Relaxed surfaces of Fe10Mn4Si4Bi5 (Cmmm)

Miller indices refer to the conventional cell with roughly a = 14.1 Å, b = 4.6 Å, c = 11.2 Å. A slab's termination, or an adsorbate's site, needn't be the most stable one. Unless it was free, the lattice is the bulk crystal's, which may come from another functional.

A (312) slab (20 Bi, 40 Fe, 16 Mn and 16 Si atoms, net moment 160 μB), relaxed in r2SCAN with the first 36 atoms held:
92
Lattice="9.9819 0 0 -3.6281 13.001 0 0 0 26.5511" pbc="T T F"
Mn 6.765 4.892 11.181
Fe 4.393 3.388 11.348
Si 6.579 2.442 11.367
Bi 4.765 9.118 11.471
Fe -2.412 10.124 11.488
Fe 3.631 11.647 11.713
Bi 0 0 11.847
Fe 2.723 1.354 11.981
Fe 8.766 2.877 12.207
Bi 1.588 3.883 12.224
Fe 1.961 9.613 12.347
Si -0.226 10.559 12.328
Mn -0.412 8.109 12.514
Si 4.991 1.592 12.795
Mn 6.765 7.854 12.943
Fe 7.259 0.764 12.974
Bi 4.644 5.784 13.052
Fe 1.215 12.26 13.093
Bi -1.467 5.518 13.499
Fe -1.666 12.042 13.459
Mn 6.393 3.447 13.608
Fe 5.9 10.538 13.577
Si -1.814 9.709 13.756
Mn 3.588 3.192 14.037
Si 3.403 0.743 14.223
Fe 1.216 1.688 14.204
Bi 1.588 7.419 14.328
Fe 4.393 8.425 14.345
Fe 0.454 9.947 14.57
Bi 3.177 11.301 14.704
Fe 5.9 12.656 14.838
Fe 5.589 1.177 15.063
Bi 8.393 2.183 15.08
Fe -1.216 7.914 15.203
Si 6.579 8.859 15.185
Mn 6.393 6.41 15.371
Mn 2.879 11.22 7.217
Bi 1.06 9.221 7.356
Si 4.643 12.883 7.714
Fe 5.987 0.849 8.051
Fe 8.582 2.152 8.108
Si -0.107 4.265 8.314
Mn -0.043 6.784 8.435
Bi -2.147 10.913 8.566
Fe 7.549 5.098 8.719
Fe 0.722 11.767 8.712
Fe 0.229 0.358 9.033
Bi 3.106 1.618 8.951
Bi 4.713 5.176 9.01
Fe 6.081 2.904 9.175
Si 3.037 12.166 9.442
Fe 1.964 4.45 9.55
Mn 2.716 9.763 9.689
Fe 5.222 11.351 9.666
Si 8.292 3.381 9.991
Fe 0.468 2.493 10.11
Bi 7.719 7.505 10.13
Mn -0.107 9.566 10.07
Fe 7.987 0.972 10.17
Fe 5.158 0.711 10.601
Bi 1.762 7.238 10.622
Fe -0.878 12.231 10.726
Mn -0.352 5.224 10.777
Si 1.393 11.399 10.921
Si -1.844 12.904 15.63
Mn 3.529 6.078 15.774
Fe 0.427 12.071 15.825
Bi 1.415 4.063 15.929
Fe -1.981 10.591 15.95
Bi 5.44 3.796 16.421
Fe 2.709 8.808 16.441
Fe 5.172 10.33 16.381
Mn 3.284 1.735 16.481
Si 4.866 7.921 16.56
Mn 0.461 1.539 16.862
Fe 4.309 12.952 16.885
Fe 1.213 6.852 17.002
Si 6.494 12.137 17.109
Fe 7.077 8.397 17.376
Bi -1.536 6.125 17.541
Fe 2.947 10.943 17.518
Bi 0.071 9.683 17.6
Fe 5.61 6.203 17.832
Fe -1.173 12.535 17.839
Bi 5.324 0.389 17.985
Mn 3.22 4.517 18.116
Si 3.283 7.037 18.237
Fe 4.577 9.149 18.443
Fe -2.81 10.452 18.5
Si 4.887 11.42 18.837
Bi 2.116 2.08 19.195
Mn 0.298 0.082 19.334

A (311) slab (20 Bi, 40 Fe, 16 Mn and 16 Si atoms, net moment 160 μB), relaxed in r2SCAN with the first 38 atoms held:
92
Lattice="9.9819 0 0 3.1769 11.6568 0 0 0 27.708" pbc="T T F"
Mn 6.765 7.883 11.399
Fe 5.9 10.64 11.356
Bi 1.588 3.856 11.674
Si 8.168 9.881 11.733
Fe 8.766 2.877 11.904
Bi 4.644 5.903 12.012
Fe 2.723 1.346 12.059
Bi 0 0 12.261
Bi 8.515 5.754 12.51
Fe 10.436 10.311 12.463
Fe 4.393 8.78 12.618
Si 4.991 1.776 12.789
Bi 11.57 7.8 12.848
Mn 6.393 3.774 13.123
Fe 7.259 1.017 13.166
Si 6.579 9.407 13.326
Mn 3.588 3.631 13.602
Fe 8.766 8.495 13.576
Fe 8.02 11.244 13.65
Fe 1.216 2.214 14.132
Mn 6.393 7.078 14.106
Fe 5.139 11.122 14.058
Si 3.403 1.302 14.382
Fe 2.723 9.692 14.542
Mn 3.588 6.935 14.585
Bi 8.393 2.909 14.86
Si 4.991 8.933 14.919
Fe 5.589 1.929 15.09
Fe 9.528 0.398 15.245
Bi 1.467 4.955 15.198
Bi 9.982 10.709 15.447
Fe 7.259 9.363 15.649
Bi 5.338 4.806 15.696
Fe 11.198 7.832 15.804
Si 1.814 0.828 15.975
Bi 8.393 6.853 16.034
Mn 3.217 2.826 16.309
Fe 4.082 0.069 16.352
Mn 9.736 5.679 7.4
Si 9.802 3.268 7.769
Fe 7.48 4.155 7.951
Fe 8.565 1.194 8.121
Bi 4.613 4.244 8.199
Mn 9.73 8.686 8.15
Si 11.374 10.569 8.234
Fe 9.09 11.541 8.376
Bi 7.509 6.953 8.601
Fe 1.835 3.936 8.932
Fe 6.044 2.154 8.997
Bi 3.105 0.795 9.056
Bi 11.666 6.811 9.055
Fe 3.336 11.302 9.439
Fe 7.542 9.692 9.503
Si 8.256 2.858 9.634
Bi 4.658 8.876 9.595
Fe 10.427 2 9.943
Mn 9.572 4.845 9.981
Si 9.813 10.235 10.097
Mn 6.636 4.657 10.331
Fe 7.96 0.517 10.397
Fe 11.943 9.438 10.46
Fe 5.196 0.398 10.889
Fe 4.37 3.081 10.891
Mn 9.53 7.938 10.895
Si 6.618 2.311 11.235
Si 3.364 8.398 16.473
Mn 10.434 2.771 16.813
Fe 5.612 7.628 16.817
Fe 4.786 10.311 16.819
Fe 8.021 1.271 17.249
Fe 12.004 10.192 17.311
Mn 3.345 6.052 17.377
Si 0.169 0.475 17.611
Mn 10.392 5.864 17.727
Fe 9.537 8.709 17.765
Bi 5.324 1.833 18.113
Si 11.707 7.851 18.074
Fe 2.44 1.017 18.205
Fe 9.823 11.064 18.269
Bi 8.298 3.898 18.653
Fe 3.938 8.555 18.712
Bi 6.877 9.914 18.652
Fe 8.147 6.773 18.776
Bi 2.473 3.756 19.107
Fe 4.069 10.825 19.332
Si 8.59 0.14 19.474
Bi 5.369 6.465 19.509
Mn 10.233 2.023 19.558
Fe 11.399 9.515 19.587
Fe 2.502 6.554 19.757
Si 10.162 7.441 19.939
Mn 10.228 5.03 20.308
